Relaxed point defects in SCAl2 (Pna21)

Each is one defect in a periodic cell, named by the atoms that it adds and removes. Nearby atoms may have rearranged, and its site needn't be the most stable one. Unless it was free, the lattice is the bulk crystal's, which may come from another functional.

One S vacancy (Al32C16S15, charge -2), loosely relaxed in r2SCAN:
63
Lattice="-6.0144 -7.0808 5.7279 6.0144 -7.0808 5.7279 -6.0144 7.0808 5.7279" pbc="T T T"
Al 0.683 -2.385 2.394
Al -2.343 -1.149 2.36
C -0.468 -0.882 2.873
Al -3.387 -2.935 4.714
Al -0.367 -0.553 4.8
Al -3.666 -5.984 5.244
Al -0.693 -4.761 5.187
Al -3.7 1.183 5.24
Al 2.351 -5.912 5.265
C 0.487 -6.227 5.692
C -2.553 -4.444 5.661
S -5.51 -2.668 5.703
S 0.486 -2.655 5.719
S -2.529 -0.87 5.69
C -5.607 0.924 5.659
S -5.518 4.426 5.728
C -5.533 -6.213 5.758
C 3.461 -4.394 5.769
C -2.554 2.67 5.771
Al 0.346 -6.518 7.61
Al -2.647 -4.16 7.593
Al -5.708 0.632 7.595
Al -5.685 -6.428 7.693
Al 3.384 -4.155 7.703
Al -2.702 2.904 7.698
Al -2.302 -8.252 8.052
Al -5.294 -2.394 8.126
Al 0.711 -2.418 8.096
Al -2.278 -1.154 8.071
Al -8.311 -1.131 8.106
C 2.478 -9.724 8.505
C -0.432 -8.044 8.519
S -0.489 -4.457 8.545
C -3.402 -2.644 8.487
C -6.455 -0.876 8.522
S -6.539 2.662 8.545
C -3.467 -9.72 8.611
S -3.495 -6.197 8.573
S 2.511 -6.192 8.589
S -6.483 -4.386 8.647
C -0.422 -0.92 8.598
S -3.528 0.872 8.58
Al -0.304 -7.738 10.449
Al -5.926 -0.849 10.44
Al -3.335 -9.96 10.547
Al -9.313 -2.89 10.55
Al -3.611 -2.723 10.458
Al -0.317 -0.632 10.532
Al -0.773 -4.64 10.916
Al -0.689 -11.791 11.024
Al -3.737 -5.875 10.952
S -2.506 -7.927 11.43
Al -6.559 -4.397 11.425
C -2.661 -4.308 11.368
S -8.42 -0.915 11.427
S -2.464 -0.825 11.447
C -5.573 -6.153 11.498
Al -2.74 -4.133 13.304
Al -5.67 -6.472 13.417
Al -5.461 -2.592 13.538
C -3.44 -9.718 14.336
S -3.495 -6.191 14.31
S -6.595 -4.559 14.454

One S vacancy (Al32C16S15, charge -1, atomic moments summing to 0.3 μB), relaxed in r2SCAN:
63
Lattice="-6.0144 -7.0808 5.7279 6.0144 -7.0808 5.7279 -6.0144 7.0808 5.7279" pbc="T T T"
Al 0.692 -2.388 2.384
Al -2.326 -1.143 2.36
C -0.457 -0.885 2.861
Al -3.37 -2.923 4.744
Al -0.356 -0.583 4.79
Al -3.68 -5.966 5.24
Al -0.7 -4.737 5.204
Al -3.694 1.172 5.237
Al 2.338 -5.922 5.252
C -5.551 -6.206 5.738
C 0.475 -6.215 5.704
C -2.561 -4.437 5.688
C 3.463 -4.409 5.745
S -5.51 -2.662 5.715
S 0.496 -2.657 5.713
S -2.519 -0.874 5.705
C -5.589 0.916 5.683
C -2.549 2.673 5.743
S -5.515 4.426 5.722
Al 0.343 -6.484 7.627
Al -2.669 -4.164 7.622
Al -5.693 0.631 7.621
Al -5.686 -6.437 7.673
Al 3.365 -4.16 7.679
Al -2.684 2.913 7.673
Al 0.631 -9.574 7.916
Al -2.302 -8.239 8.068
Al -5.309 -2.398 8.12
Al 0.703 -2.404 8.093
Al -8.316 -1.136 8.104
Al -2.3 -1.148 8.093
C 2.518 -9.724 8.533
C -0.433 -8.012 8.54
C -3.433 -2.646 8.54
C -3.457 -9.722 8.596
S -3.499 -6.201 8.575
S 2.513 -6.191 8.587
S -6.494 -4.399 8.637
S -0.496 -4.439 8.558
C -6.454 -0.886 8.55
C -0.436 -0.903 8.588
S -3.515 0.885 8.581
S -6.53 2.659 8.557
Al -3.329 -9.971 10.53
Al -0.306 -7.729 10.475
Al -9.328 -2.891 10.529
Al -3.542 -2.811 10.504
Al -6.096 -0.789 10.492
Al -0.326 -0.636 10.522
Al -0.744 -4.653 10.933
Al -0.686 -11.774 10.988
Al -3.717 -5.905 10.956
Al -6.607 -4.509 11.177
S -2.503 -7.938 11.436
C -2.627 -4.357 11.401
S -8.435 -0.908 11.429
S -2.497 -0.856 11.445
C -5.566 -6.168 11.473
Al -2.714 -4.151 13.335
Al -5.68 -6.457 13.399
C -3.447 -9.721 14.32
S -3.5 -6.196 14.31
S -6.548 -4.481 14.372

One C vacancy (Al32C15S16, charge -4), loosely relaxed in r2SCAN:
63
Lattice="-6.0144 -7.0808 5.7279 6.0144 -7.0808 5.7279 -6.0144 7.0808 5.7279" pbc="T T T"
Al 0.716 -2.355 2.307
Al -2.311 -1.177 2.331
C -0.452 -0.893 2.82
Al -0.313 -0.609 4.734
Al -3.406 -2.959 4.805
Al -0.755 -4.708 5.244
Al -3.713 1.128 5.238
Al 2.334 -5.958 5.266
Al -4.173 -5.786 5.408
C 0.439 -6.182 5.715
C -2.607 -4.465 5.732
C 3.455 -4.431 5.721
S 0.505 -2.653 5.699
S -5.516 -2.537 5.741
S -2.5 -0.886 5.712
C -5.58 0.91 5.723
C -2.585 2.62 5.704
S -5.516 4.378 5.688
Al -5.773 -6.548 7.275
Al 0.334 -6.445 7.646
Al 3.394 -4.149 7.649
Al -2.652 2.929 7.622
Al -2.733 -4.22 7.654
Al -5.683 0.642 7.653
Al 0.69 -9.502 8.1
Al -2.289 -8.21 8.074
Al -5.329 -2.394 8.093
Al 0.711 -2.378 8.09
Al -2.276 -1.165 8.115
Al -8.322 -1.115 8.112
C 2.559 -9.755 8.594
C -3.444 -9.721 8.565
C -0.416 -7.966 8.587
S 2.513 -6.2 8.584
S -0.489 -4.412 8.575
C -3.452 -2.657 8.582
C -6.447 -0.869 8.593
C -0.419 -0.887 8.559
S -3.496 0.882 8.582
S -6.503 2.665 8.585
S -3.428 -6.222 8.665
S -6.53 -4.335 8.67
Al -3.31 -10.013 10.493
Al -0.312 -7.703 10.524
Al -9.34 -2.903 10.523
Al -3.346 -2.909 10.518
Al -6.348 -0.651 10.534
Al -0.121 -0.344 10.493
Al -3.679 -5.942 10.96
Al -6.718 -4.668 10.963
Al -0.68 -4.658 10.964
Al -0.646 -12.11 11.125
S -2.494 -7.99 11.444
C -5.563 -6.181 11.427
C -2.548 -4.419 11.442
S -5.498 -2.687 11.453
S -8.416 -0.979 11.458
S -2.628 -0.95 11.456
Al -5.662 -6.422 13.372
Al -2.679 -4.193 13.373
S -3.461 -6.201 14.215
S -6.544 -4.379 14.224
C -3.441 -9.722 14.307

One C vacancy (Al32C15S16, charge +2), loosely relaxed in r2SCAN:
63
Lattice="-6.0144 -7.0808 5.7279 6.0144 -7.0808 5.7279 -6.0144 7.0808 5.7279" pbc="T T T"
Al 0.7 -2.419 2.382
Al -2.324 -1.132 2.379
C -0.448 -0.911 2.854
Al -3.327 -2.899 4.764
Al -0.336 -0.641 4.805
Al -3.533 -5.976 5.173
Al 2.287 -5.94 5.209
Al -0.684 -4.687 5.224
Al -3.703 1.141 5.228
C 0.436 -6.195 5.714
C -2.565 -4.417 5.717
C 3.424 -4.44 5.72
S -5.501 -2.681 5.719
S 0.489 -2.67 5.722
S -2.509 -0.886 5.715
C -5.568 0.892 5.714
C -2.56 2.646 5.714
S -5.502 4.439 5.729
Al 0.322 -6.451 7.644
Al -5.694 0.632 7.645
Al -2.698 2.9 7.642
Al 3.312 -4.189 7.653
Al -2.661 -4.145 7.65
Al -5.659 -6.428 7.844
Al 0.708 -9.457 8.09
Al -2.304 -8.249 8.104
Al -5.303 -2.377 8.104
Al 0.705 -2.412 8.096
Al -8.315 -1.168 8.087
Al -2.328 -1.127 8.091
S -3.493 -6.191 8.547
S -6.512 -4.42 8.538
C -3.452 -9.739 8.581
C 2.566 -9.723 8.571
C -0.449 -7.974 8.575
S 2.505 -6.202 8.578
S -0.502 -4.42 8.578
C -3.445 -2.64 8.581
C -6.461 -0.893 8.574
C -0.442 -0.888 8.574
S -3.51 0.882 8.576
S -6.523 2.658 8.58
Al -3.355 -9.976 10.509
Al -0.341 -7.698 10.497
Al -9.345 -2.929 10.494
Al -3.339 -2.92 10.504
Al -0.397 -0.753 10.49
Al -6.329 -0.632 10.498
Al -0.771 -11.603 10.884
Al -3.706 -5.938 10.974
Al -6.71 -4.686 10.972
Al -0.712 -4.699 10.95
S -2.511 -7.963 11.441
C -5.571 -6.192 11.436
C -2.568 -4.434 11.442
S -5.515 -2.652 11.441
S -8.543 -0.896 11.448
S -2.489 -0.853 11.455
Al -5.689 -6.458 13.359
Al -2.673 -4.155 13.368
C -3.449 -9.738 14.301
S -3.526 -6.206 14.316
S -6.496 -4.439 14.314

One C vacancy (Al32C15S16, charge -2), loosely relaxed in r2SCAN:
63
Lattice="-6.0144 -7.0808 5.7279 6.0144 -7.0808 5.7279 -6.0144 7.0808 5.7279" pbc="T T T"
Al 0.718 -2.329 2.305
Al -2.287 -1.135 2.333
C -0.419 -0.822 2.79
Al -0.319 -0.592 4.729
Al -3.389 -2.991 4.782
Al -0.784 -4.742 5.222
Al -3.703 1.12 5.24
Al 2.28 -5.949 5.257
Al -3.909 -6.166 5.434
C 0.412 -6.201 5.721
C -2.673 -4.551 5.714
C 3.346 -4.408 5.748
S -5.547 -2.728 5.72
S 0.439 -2.658 5.68
S -2.518 -0.911 5.685
C -5.572 0.877 5.72
C -2.578 2.627 5.723
S -5.52 4.451 5.689
Al -5.642 -6.328 7.536
Al -2.719 -4.215 7.648
Al 0.323 -6.45 7.656
Al 3.323 -4.147 7.67
Al -5.682 0.642 7.655
Al -2.665 2.917 7.65
Al 0.714 -9.488 8.096
Al -2.28 -8.232 8.117
Al -5.322 -2.4 8.088
Al 0.695 -2.377 8.068
Al -2.297 -1.151 8.073
Al -8.332 -1.121 8.113
C -0.44 -0.88 8.489
C -3.453 -9.721 8.575
C 2.587 -9.729 8.582
C -0.415 -7.978 8.599
S 2.505 -6.198 8.584
S -0.491 -4.412 8.566
C -3.445 -2.651 8.566
C -6.45 -0.881 8.577
S -3.505 0.883 8.587
S -6.501 2.677 8.579
S -3.42 -6.206 8.68
S -6.542 -4.337 8.672
Al -0.126 -0.314 10.351
Al -3.381 -9.991 10.506
Al -0.322 -7.748 10.532
Al -9.367 -2.915 10.529
Al -3.287 -2.882 10.506
Al -6.325 -0.662 10.514
Al -3.671 -5.919 10.981
Al -6.711 -4.652 10.981
Al -0.671 -4.669 10.962
Al -0.833 -12.049 11.108
C -5.557 -6.165 11.407
C -2.531 -4.404 11.443
S -2.469 -0.854 11.426
S -2.508 -7.985 11.456
S -5.45 -2.655 11.452
S -8.409 -0.985 11.476
Al -5.669 -6.42 13.329
Al -2.661 -4.175 13.371
S -3.483 -6.189 14.246
C -3.465 -9.708 14.323
S -6.515 -4.385 14.257

One C vacancy (Al32C15S16, charge -3, atomic moments summing to 0.3 μB), relaxed in r2SCAN:
63
Lattice="-6.0144 -7.0808 5.7279 6.0144 -7.0808 5.7279 -6.0144 7.0808 5.7279" pbc="T T T"
Al 0.718 -2.341 2.306
Al -2.299 -1.154 2.329
C -0.434 -0.854 2.803
Al -0.317 -0.601 4.732
Al -3.393 -2.968 4.794
Al -0.766 -4.723 5.233
Al -3.707 1.127 5.24
Al 2.31 -5.953 5.262
Al -4.061 -5.961 5.42
C 0.428 -6.191 5.717
C -2.634 -4.5 5.722
C 3.415 -4.425 5.731
S 0.479 -2.654 5.689
S -5.531 -2.633 5.727
S -2.508 -0.895 5.699
C -5.575 0.892 5.721
C -2.58 2.627 5.714
S -5.52 4.415 5.691
Al -5.706 -6.427 7.405
Al -2.657 2.922 7.638
Al 0.329 -6.448 7.65
Al -2.726 -4.216 7.65
Al 3.362 -4.149 7.657
Al -5.681 0.64 7.655
Al 0.702 -9.495 8.099
Al -2.287 -8.218 8.088
Al -5.326 -2.399 8.089
Al 0.703 -2.379 8.081
Al -2.287 -1.16 8.095
Al -8.328 -1.118 8.114
C -0.431 -0.886 8.529
C -3.447 -9.721 8.569
C 2.574 -9.74 8.588
C -0.417 -7.972 8.591
S 2.51 -6.198 8.584
S -0.49 -4.414 8.572
C -3.45 -2.655 8.574
C -6.449 -0.877 8.586
S -3.5 0.881 8.585
S -6.5 2.671 8.581
S -3.434 -6.214 8.669
S -6.531 -4.35 8.667
Al -0.135 -0.34 10.431
Al -3.337 -10.006 10.499
Al -0.316 -7.728 10.527
Al -9.35 -2.902 10.528
Al -3.321 -2.898 10.513
Al -6.345 -0.654 10.526
Al -3.676 -5.932 10.971
Al -6.714 -4.661 10.973
Al -0.676 -4.664 10.964
Al -0.72 -12.09 11.119
C -5.562 -6.175 11.419
C -2.54 -4.413 11.443
S -2.557 -0.911 11.438
S -2.501 -7.989 11.451
S -5.478 -2.671 11.453
S -8.427 -0.962 11.462
Al -5.669 -6.424 13.353
Al -2.671 -4.184 13.372
S -3.476 -6.195 14.229
S -6.528 -4.384 14.248
C -3.452 -9.717 14.315

One C vacancy (Al32C15S16, charge +1, atomic moments summing to 0.4 μB), loosely relaxed in r2SCAN:
63
Lattice="-6.0144 -7.0808 5.7279 6.0144 -7.0808 5.7279 -6.0144 7.0808 5.7279" pbc="T T T"
Al 0.704 -2.405 2.347
Al -2.3 -1.127 2.373
C -0.418 -0.881 2.825
Al -3.347 -2.918 4.783
Al -0.323 -0.628 4.775
Al 2.265 -5.94 5.222
Al -0.701 -4.69 5.231
Al -3.706 1.138 5.217
Al -3.62 -5.999 5.363
C 0.417 -6.199 5.72
C -2.566 -4.424 5.743
C 3.391 -4.433 5.71
S -5.535 -2.752 5.698
S 0.478 -2.658 5.712
S -2.516 -0.886 5.7
C -5.569 0.89 5.716
C -2.568 2.645 5.694
S -5.523 4.511 5.701
Al 3.329 -4.181 7.64
Al -5.689 0.627 7.647
Al -2.696 2.908 7.623
Al 0.324 -6.451 7.652
Al -5.528 -6.45 7.747
Al -2.645 -4.143 7.672
Al 0.724 -9.461 8.089
Al -2.281 -8.256 8.111
Al -5.316 -2.405 8.085
Al 0.705 -2.396 8.098
Al -8.327 -1.15 8.107
Al -2.329 -1.135 8.076
S -6.49 -4.451 8.519
C -0.453 -0.884 8.545
C -3.452 -9.736 8.573
C 2.581 -9.717 8.586
C -0.428 -7.98 8.586
S -3.412 -6.193 8.63
S 2.51 -6.199 8.572
S -0.482 -4.41 8.591
C -3.452 -2.641 8.585
C -6.458 -0.9 8.57
S -3.509 0.884 8.575
S -6.516 2.657 8.581
Al -3.369 -9.979 10.505
Al -0.334 -7.72 10.513
Al -9.365 -2.919 10.497
Al -3.338 -2.915 10.515
Al -6.332 -0.641 10.498
Al -0.447 -0.548 10.452
Al -0.831 -11.787 10.811
Al -6.71 -4.687 10.947
Al -3.688 -5.936 10.992
Al -0.703 -4.68 10.967
C -5.563 -6.187 11.425
S -5.511 -2.658 11.435
S -2.51 -7.969 11.459
C -2.561 -4.424 11.469
S -8.503 -0.92 11.464
S -2.526 -0.86 11.456
Al -5.688 -6.45 13.347
Al -2.678 -4.166 13.398
S -6.51 -4.411 14.249
C -3.446 -9.737 14.3
S -3.553 -6.201 14.392

One C vacancy (Al32C15S16, charge -1, atomic moments summing to 0.4 μB), relaxed in r2SCAN:
63
Lattice="-6.0144 -7.0808 5.7279 6.0144 -7.0808 5.7279 -6.0144 7.0808 5.7279" pbc="T T T"
Al 0.71 -2.363 2.316
Al -2.282 -1.131 2.347
C -0.41 -0.844 2.806
Al -0.319 -0.611 4.749
Al -3.378 -2.971 4.787
Al 2.272 -5.945 5.246
Al -0.763 -4.727 5.232
Al -3.704 1.124 5.224
Al -3.84 -6.114 5.47
C 0.411 -6.202 5.721
C -2.645 -4.516 5.732
C 3.353 -4.408 5.723
S -5.552 -2.748 5.707
S 0.446 -2.659 5.7
S -2.52 -0.905 5.693
C -5.571 0.882 5.719
C -2.572 2.631 5.701
S -5.525 4.483 5.694
Al -5.52 -6.413 7.614
Al 3.33 -4.158 7.648
Al -2.679 2.917 7.628
Al 0.324 -6.449 7.656
Al -2.685 -4.189 7.664
Al -5.684 0.632 7.653
Al 0.724 -9.472 8.089
Al -2.276 -8.243 8.115
Al -5.321 -2.41 8.084
Al 0.698 -2.378 8.093
Al -8.335 -1.128 8.117
Al -2.306 -1.145 8.079
C -0.444 -0.874 8.52
C -3.454 -9.726 8.571
C 2.589 -9.722 8.587
C -0.415 -7.979 8.595
S 2.51 -6.198 8.574
S -6.508 -4.411 8.583
S -0.483 -4.41 8.579
C -3.447 -2.648 8.576
C -6.454 -0.894 8.573
S -3.507 0.884 8.58
S -6.507 2.666 8.585
S -3.387 -6.202 8.697
Al -0.269 -0.319 10.397
Al -3.39 -9.98 10.503
Al -0.327 -7.739 10.526
Al -9.375 -2.917 10.518
Al -3.299 -2.891 10.515
Al -6.33 -0.656 10.508
Al -0.863 -11.944 10.886
Al -6.709 -4.673 10.949
Al -3.673 -5.926 10.998
Al -0.68 -4.665 10.97
C -5.558 -6.175 11.413
S -5.471 -2.659 11.437
S -2.481 -0.852 11.436
S -2.51 -7.979 11.466
C -2.54 -4.41 11.465
S -8.443 -0.963 11.47
Al -5.679 -6.43 13.336
Al -2.671 -4.176 13.393
S -6.519 -4.375 14.231
C -3.454 -9.723 14.314
S -3.522 -6.193 14.325

One Al vacancy (Al31C16S16, charge -3), loosely relaxed in r2SCAN:
63
Lattice="-6.0144 -7.0808 5.7279 6.0144 -7.0808 5.7279 -6.0144 7.0808 5.7279" pbc="T T T"
Al 0.69 -2.388 2.377
Al -2.307 -1.148 2.377
C -0.443 -0.891 2.854
Al -3.393 -2.92 4.79
Al -0.346 -0.623 4.782
Al -3.718 -5.942 5.238
Al 2.322 -5.934 5.236
Al -0.702 -4.723 5.193
Al -3.702 1.133 5.235
C -5.585 -6.179 5.729
C 0.466 -6.188 5.735
C -2.559 -4.447 5.694
C 3.455 -4.422 5.722
S -5.511 -2.669 5.664
S 0.486 -2.658 5.72
S -2.5 -0.881 5.713
C -5.564 0.869 5.703
C -2.571 2.651 5.716
S -5.526 4.424 5.713
Al -2.686 -4.132 7.632
Al -5.699 0.542 7.636
Al 0.349 -6.456 7.656
Al -5.732 -6.406 7.675
Al 3.392 -4.163 7.67
Al -2.696 2.902 7.652
Al 0.691 -9.486 8.077
Al -2.32 -8.218 8.108
Al 0.685 -2.401 8.109
Al -2.271 -1.187 8.132
Al -8.343 -1.13 8.125
C -3.458 -9.73 8.588
C 2.566 -9.73 8.573
C -0.448 -7.975 8.571
S -3.511 -6.204 8.581
S 2.515 -6.22 8.587
S -6.545 -4.464 8.578
S -0.447 -4.468 8.581
C -3.242 -2.675 8.629
C -0.402 -0.852 8.577
S -3.501 0.882 8.579
S -6.486 2.705 8.565
C -6.64 -0.677 8.653
Al -3.342 -9.987 10.523
Al -0.302 -7.774 10.518
Al -9.351 -2.902 10.512
Al -3.301 -2.939 10.464
Al -6.337 -0.608 10.476
Al -0.338 -0.606 10.508
Al -6.717 -4.669 10.883
Al -0.704 -4.718 10.948
Al -0.668 -11.703 10.984
Al -3.711 -5.937 10.956
S -2.526 -7.967 11.436
C -5.583 -6.178 11.429
S -5.507 -2.659 11.435
C -2.559 -4.458 11.468
S -8.549 -0.887 11.486
S -2.499 -0.869 11.467
Al -5.691 -6.411 13.362
Al -2.667 -4.181 13.39
C -3.468 -9.736 14.312
S -3.582 -6.151 14.311
S -6.546 -4.41 14.292

One Al vacancy (Al31C16S16, charge -2, atomic moments summing to 0.5 μB), loosely relaxed in r2SCAN:
63
Lattice="-6.0144 -7.0808 5.7279 6.0144 -7.0808 5.7279 -6.0144 7.0808 5.7279" pbc="T T T"
Al 0.688 -2.394 2.374
Al -2.31 -1.147 2.376
C -0.446 -0.897 2.853
Al -3.406 -2.926 4.776
Al -0.339 -0.627 4.779
Al -3.721 -5.954 5.224
Al 2.313 -5.922 5.249
Al -0.705 -4.712 5.189
Al -3.711 1.145 5.225
C -5.584 -6.18 5.725
C 0.454 -6.179 5.74
C -2.571 -4.45 5.682
C 3.459 -4.423 5.722
S -5.504 -2.669 5.669
S 0.485 -2.661 5.718
S -2.514 -0.884 5.709
C -5.569 0.873 5.7
C -2.573 2.651 5.714
S -5.525 4.423 5.711
Al -2.69 -4.201 7.609
Al -5.695 0.559 7.629
Al -2.686 2.907 7.646
Al 0.329 -6.452 7.658
Al -5.743 -6.411 7.67
Al 3.406 -4.168 7.67
Al 0.688 -9.486 8.1
Al -2.32 -8.225 8.102
Al 0.706 -2.393 8.097
Al -8.32 -1.148 8.113
Al -2.267 -1.095 8.083
C -3.458 -9.733 8.587
C 2.567 -9.732 8.564
C -0.454 -7.972 8.574
S -3.521 -6.204 8.585
S 2.495 -6.208 8.581
S -6.53 -4.471 8.587
S -0.498 -4.428 8.586
C -0.407 -0.865 8.578
S -3.508 0.881 8.582
S -6.483 2.697 8.562
C -3.151 -2.678 8.664
C -6.602 -0.695 8.651
Al -3.336 -9.989 10.522
Al -0.304 -7.775 10.523
Al -9.348 -2.903 10.509
Al -6.346 -0.6 10.489
Al -0.328 -0.612 10.512
Al -3.354 -2.911 10.554
Al -6.725 -4.686 10.882
Al -0.665 -11.703 10.982
Al -3.711 -5.945 10.964
Al -0.703 -4.708 10.966
S -2.522 -7.969 11.439
C -5.582 -6.184 11.434
S -5.524 -2.65 11.434
C -2.565 -4.449 11.464
S -8.548 -0.888 11.481
S -2.503 -0.867 11.458
Al -5.686 -6.417 13.366
Al -2.663 -4.185 13.394
C -3.454 -9.74 14.307
S -3.559 -6.18 14.301
S -6.543 -4.418 14.287

One interstitial S atom (Al32C16S17, charge -2), loosely relaxed in r2SCAN:
65
Lattice="-6.0144 -7.0808 5.7279 6.0144 -7.0808 5.7279 -6.0144 7.0808 5.7279" pbc="T T T"
Al 0.699 -2.407 2.502
Al -2.35 -1.165 2.495
C -0.479 -0.923 2.937
Al -3.341 -3.128 4.82
Al -0.392 -0.712 4.907
Al -3.903 -6.232 5.19
Al 2.27 -5.877 5.219
Al -0.944 -4.81 5.264
Al -3.797 1.381 5.252
C -5.719 -6.339 5.746
C 0.401 -6.153 5.714
C -2.845 -4.824 5.712
C 3.507 -4.46 5.732
S -5.498 -2.68 5.716
S -2.798 -0.462 5.712
C -5.623 1.026 5.732
C -2.56 2.767 5.748
S -5.552 4.43 5.749
S -1.382 -2.651 5.782
S 1.175 -2.252 5.84
Al 0.321 -6.412 7.645
Al -2.74 -4.215 7.561
Al -5.677 0.677 7.65
Al -5.738 -6.516 7.688
Al 3.343 -4.156 7.651
Al -2.673 2.922 7.669
Al -2.3 -1.24 7.876
Al 0.692 -9.479 8.114
Al -2.295 -8.201 8.125
Al -5.318 -2.392 8.073
Al 0.762 -2.354 8.062
Al -8.292 -1.149 8.064
C -3.47 -2.679 8.543
C 2.532 -9.777 8.627
C -3.408 -9.717 8.599
C -0.413 -7.948 8.584
S -3.547 -6.24 8.617
S 2.478 -6.145 8.576
S -6.515 -4.437 8.584
S -0.526 -4.401 8.559
C -6.433 -0.873 8.575
C -0.489 -0.918 8.567
S -3.523 0.918 8.611
S -6.559 2.652 8.626
Al -3.081 -9.958 10.507
Al -0.215 -7.626 10.511
Al -3.392 -2.901 10.48
Al -9.34 -2.848 10.541
Al -0.495 -0.715 10.503
Al -6.335 -0.625 10.507
Al -0.777 -4.625 10.947
Al -0.675 -11.832 10.988
Al -3.745 -5.96 10.972
Al -6.753 -4.68 10.966
S -2.288 -7.874 11.421
C -5.624 -6.169 11.449
C -2.637 -4.412 11.44
S -5.546 -2.646 11.448
S -8.511 -0.932 11.465
S -2.619 -0.903 11.481
Al -5.734 -6.48 13.358
Al -2.714 -4.178 13.374
S -3.551 -6.268 14.263
S -6.506 -4.434 14.335
C -3.402 -9.72 14.354

One interstitial S atom (Al32C16S17, charge -1, atomic moments summing to 0.6 μB), loosely relaxed in r2SCAN:
65
Lattice="-6.0144 -7.0808 5.7279 6.0144 -7.0808 5.7279 -6.0144 7.0808 5.7279" pbc="T T T"
Al 0.677 -2.406 2.446
Al -2.34 -1.158 2.426
C -0.476 -0.909 2.906
Al -3.298 -2.99 4.816
Al -0.398 -0.62 4.847
Al -3.892 -6.126 5.183
Al 2.264 -5.906 5.223
Al -0.924 -4.914 5.186
Al -3.773 1.284 5.245
C -5.707 -6.279 5.744
C 0.407 -6.211 5.711
C -2.808 -4.696 5.716
C 3.45 -4.447 5.734
S -1.085 -2.798 5.737
S -5.513 -2.674 5.709
S -2.736 -0.626 5.709
C -5.608 0.971 5.723
C -2.582 2.715 5.749
S -5.562 4.429 5.747
S 1.168 -2.047 5.944
Al 0.315 -6.439 7.645
Al -2.714 -4.216 7.605
Al -5.691 0.641 7.639
Al -5.732 -6.483 7.679
Al 3.319 -4.162 7.664
Al -2.689 2.909 7.669
Al -2.322 -1.188 7.982
Al 0.692 -9.483 8.121
Al -2.315 -8.214 8.121
Al -5.324 -2.405 8.066
Al -8.309 -1.16 8.085
Al 0.731 -2.352 8.159
C -3.466 -2.674 8.544
C 2.548 -9.756 8.612
C -3.447 -9.729 8.594
C -0.436 -7.966 8.58
S -3.546 -6.231 8.611
S 2.48 -6.172 8.576
S -6.53 -4.425 8.578
S -0.515 -4.417 8.574
C -6.446 -0.895 8.576
C -0.496 -0.892 8.594
S -3.529 0.896 8.604
S -6.557 2.619 8.588
Al -3.17 -9.969 10.499
Al -0.253 -7.66 10.502
Al -3.374 -2.91 10.482
Al -6.335 -0.674 10.507
Al -0.472 -0.676 10.523
Al -9.356 -2.871 10.561
Al -0.712 -11.796 10.984
Al -3.75 -5.942 10.973
Al -0.759 -4.66 10.954
Al -6.758 -4.641 10.965
S -2.327 -7.888 11.429
C -5.635 -6.121 11.445
C -2.619 -4.419 11.439
S -5.537 -2.655 11.451
S -8.538 -0.905 11.464
S -2.603 -0.897 11.471
Al -5.736 -6.466 13.357
Al -2.716 -4.178 13.371
S -3.554 -6.252 14.271
S -6.524 -4.424 14.335
C -3.42 -9.731 14.375

One interstitial C atom (Al32C17S16, charge +2), loosely relaxed in r2SCAN:
65
Lattice="-6.0144 -7.0808 5.7279 6.0144 -7.0808 5.7279 -6.0144 7.0808 5.7279" pbc="T T T"
Al 0.692 -2.403 2.382
Al -2.303 -1.128 2.403
C -0.443 -0.922 2.92
Al -3.332 -2.922 4.77
Al -0.37 -0.66 4.858
Al -3.319 -6.011 5.19
Al 2.278 -5.923 5.201
Al -0.639 -4.669 5.226
Al -3.722 1.153 5.208
C 0.44 -6.2 5.712
C -2.5 -4.395 5.736
C 3.339 -4.376 5.703
S -5.522 -2.693 5.699
S 0.477 -2.654 5.726
S -2.554 -0.883 5.7
C -5.571 0.893 5.714
C -2.58 2.647 5.695
S -5.518 4.45 5.713
C -5.113 -6.296 6.117
Al 0.337 -6.454 7.642
Al 3.314 -4.177 7.637
Al -5.681 0.624 7.637
Al -2.726 2.917 7.612
Al -2.627 -4.155 7.67
Al -2.361 -1.149 8.03
Al 0.74 -9.444 8.066
Al -2.272 -8.249 8.125
Al -5.536 -6.439 8.107
Al -5.312 -2.403 8.101
Al 0.716 -2.432 8.069
Al -8.303 -1.163 8.087
C -0.475 -0.941 8.483
C -3.458 -9.72 8.57
C 2.583 -9.724 8.583
C -0.417 -7.978 8.581
S 2.518 -6.197 8.563
S -6.511 -4.423 8.572
S -0.47 -4.425 8.59
C -3.452 -2.659 8.577
C -6.445 -0.899 8.569
S -3.495 0.885 8.573
S -6.501 2.655 8.581
S -3.373 -6.188 8.693
Al -0.57 -0.901 10.372
Al -3.425 -9.924 10.505
Al -0.317 -7.702 10.504
Al -9.349 -2.925 10.48
Al -3.362 -2.944 10.506
Al -6.29 -0.649 10.491
Al -0.939 -11.449 10.706
C -0.053 -13.203 11.032
Al -3.678 -5.94 11.036
Al -6.721 -4.678 10.98
Al -0.705 -4.699 10.967
C -5.57 -6.191 11.44
S -5.503 -2.666 11.431
S -2.501 -7.963 11.46
C -2.554 -4.421 11.469
S -8.45 -0.946 11.459
S -2.553 -0.884 11.465
Al -5.704 -6.464 13.365
Al -2.656 -4.149 13.385
S -6.52 -4.383 14.207
C -3.442 -9.728 14.296
S -3.517 -6.209 14.341
